Relaxed structures from a DFT study of the reaction Cu(acac)2* → Cu(CH3C(O)CHC(CH2)O)(acac)* + H* on Al-terminated θ-CuAl2(001) precovered with 1.6 acac per nm²

They can include metastable forms and reference structures, such as a clean host or a free molecule. Learned potentials proposed many of the starting structures, and made any amorphous part.

A slab (Al80C15Cu30H21O6), relaxed in rev-vdW-DF2 with the first 60 atoms held:
152
Lattice="13.5152 0 0 0 13.5152 0 0 0 25" pbc="T T F"
Al 2.275 0.068 6
Al 5.474 0.428 6
Al 13.447 2.275 6
Al 3.131 2.635 6
Al 7.681 2.771 6
Al 10.88 3.131 6
Al 5.338 4.978 6
Al 8.537 5.338 6
Al 13.087 5.474 6
Al 2.771 5.834 6
Al 10.744 7.681 6
Al 0.428 8.041 6
Al 4.978 8.177 6
Al 8.177 8.537 6
Al 2.635 10.384 6
Al 5.834 10.744 6
Al 10.384 10.88 6
Al 0.068 11.24 6
Al 8.041 13.087 6
Al 11.24 13.447 6
Cu 0 0 7.218
Cu 9.461 1.352 7.218
Cu 5.406 2.703 7.218
Cu 1.352 4.055 7.218
Cu 10.812 5.406 7.218
Cu 6.758 6.758 7.218
Cu 2.703 8.109 7.218
Cu 12.164 9.461 7.218
Cu 8.109 10.812 7.218
Cu 4.055 12.164 7.218
Al 3.987 0.924 8.435
Al 7.186 1.284 8.435
Al 11.736 1.419 8.435
Al 1.419 1.779 8.435
Al 9.393 3.627 8.435
Al 12.591 3.987 8.435
Al 3.627 4.122 8.435
Al 6.826 4.482 8.435
Al 1.284 6.33 8.435
Al 4.482 6.69 8.435
Al 9.033 6.826 8.435
Al 12.232 7.186 8.435
Al 6.69 9.033 8.435
Al 9.889 9.393 8.435
Al 0.924 9.529 8.435
Al 4.122 9.889 8.435
Al 12.096 11.736 8.435
Al 1.779 12.096 8.435
Al 6.33 12.232 8.435
Al 9.529 12.591 8.435
Cu 0 0 9.653
Cu 9.461 1.352 9.653
Cu 5.406 2.703 9.653
Cu 1.352 4.055 9.653
Cu 10.812 5.406 9.653
Cu 6.758 6.758 9.653
Cu 2.703 8.109 9.653
Cu 12.164 9.461 9.653
Cu 8.109 10.812 9.653
Cu 4.055 12.164 9.653
Al 5.518 0.404 10.795
Al 10.954 3.116 10.753
Al 8.496 5.278 10.819
Al 13.109 5.494 10.784
Al 2.815 5.843 10.77
Al 10.71 7.705 10.832
Al 0.429 8.03 10.811
Al 4.992 8.239 10.82
Al 2.667 10.418 10.806
Al 10.412 10.922 10.793
Al 0.108 11.241 10.773
Al 8.04 13.108 10.831
Al 2.29 0.063 10.893
Al 13.508 2.259 10.882
Al 3.131 2.621 10.861
Al 7.66 2.715 10.923
Al 5.341 4.967 10.863
Al 8.139 8.556 10.854
Al 5.837 10.772 10.93
Al 11.259 13.46 10.851
Cu 8.148 10.821 12.043
Cu 9.504 1.365 12.145
Cu 5.411 2.685 12.103
Cu 10.751 5.466 12.13
Cu 6.765 6.761 12.13
Cu 2.675 8.201 12.073
Cu 12.155 9.456 12.123
Cu 0.044 13.484 12.088
Cu 1.429 4.029 12.193
Cu 4.086 12.18 12.18
Al 9.355 3.662 13.001
Al 12.535 4.065 13.015
Al 12.413 7.134 13.049
Al 0.875 9.728 13.014
Al 3.959 0.998 13.054
Al 1.437 6.325 13.128
Al 9.026 6.982 13.087
Al 9.89 9.452 13.124
Al 12.061 11.761 13.087
Al 9.536 12.587 13.124
Al 11.82 1.493 13.164
Al 3.741 4.433 13.153
Al 4.518 7.041 13.208
Al 6.436 12.234 13.235
Al 6.563 4.615 13.338
Al 6.629 9.145 13.311
Al 7.208 1.267 13.387
Al 1.091 1.897 13.388
Al 1.8 12.265 13.401
Al 3.473 10.112 13.476
O 2.555 1.252 14.332
O 7.979 3.865 14.286
O 5.288 8.323 14.393
O 6.537 10.718 14.461
O 5.225 4.414 14.642
O 13.252 1.605 14.684
C 7.62 2.56 14.991
C 2.235 13.456 15.057
H 2.736 7.666 15.24
C 4.303 9.204 15.159
H 9.726 2.069 15.259
H 4.365 13.032 15.286
C 13.41 0.736 15.745
C 5.326 3.504 15.678
C 6.4 2.7 15.826
C 6.13 10.756 15.788
C 1.03 0.031 15.918
C 8.814 2.208 15.863
C 3.35 8.289 15.909
C 3.454 13.136 15.9
H 3.221 3.27 16.037
H 11.338 0.303 16.078
C 5.055 10.034 16.129
H 6.958 12.668 16.275
H 8.629 1.259 16.392
H 3.313 12.176 16.419
H 2.657 8.898 16.512
C 12.217 0.673 16.64
H 9.006 2.996 16.614
C 4.143 3.531 16.59
H 3.91 7.62 16.59
H 3.63 0.408 16.655
H 6.374 2.027 16.689
H 8.007 11.296 16.679
C 6.956 11.632 16.664
H 1.062 12.895 16.796
H 11.96 1.673 17.025
H 4 4.541 17.008
H 4.723 10.043 17.171
H 4.26 2.817 17.416
H 12.39 13.512 17.487
H 6.567 11.64 17.691
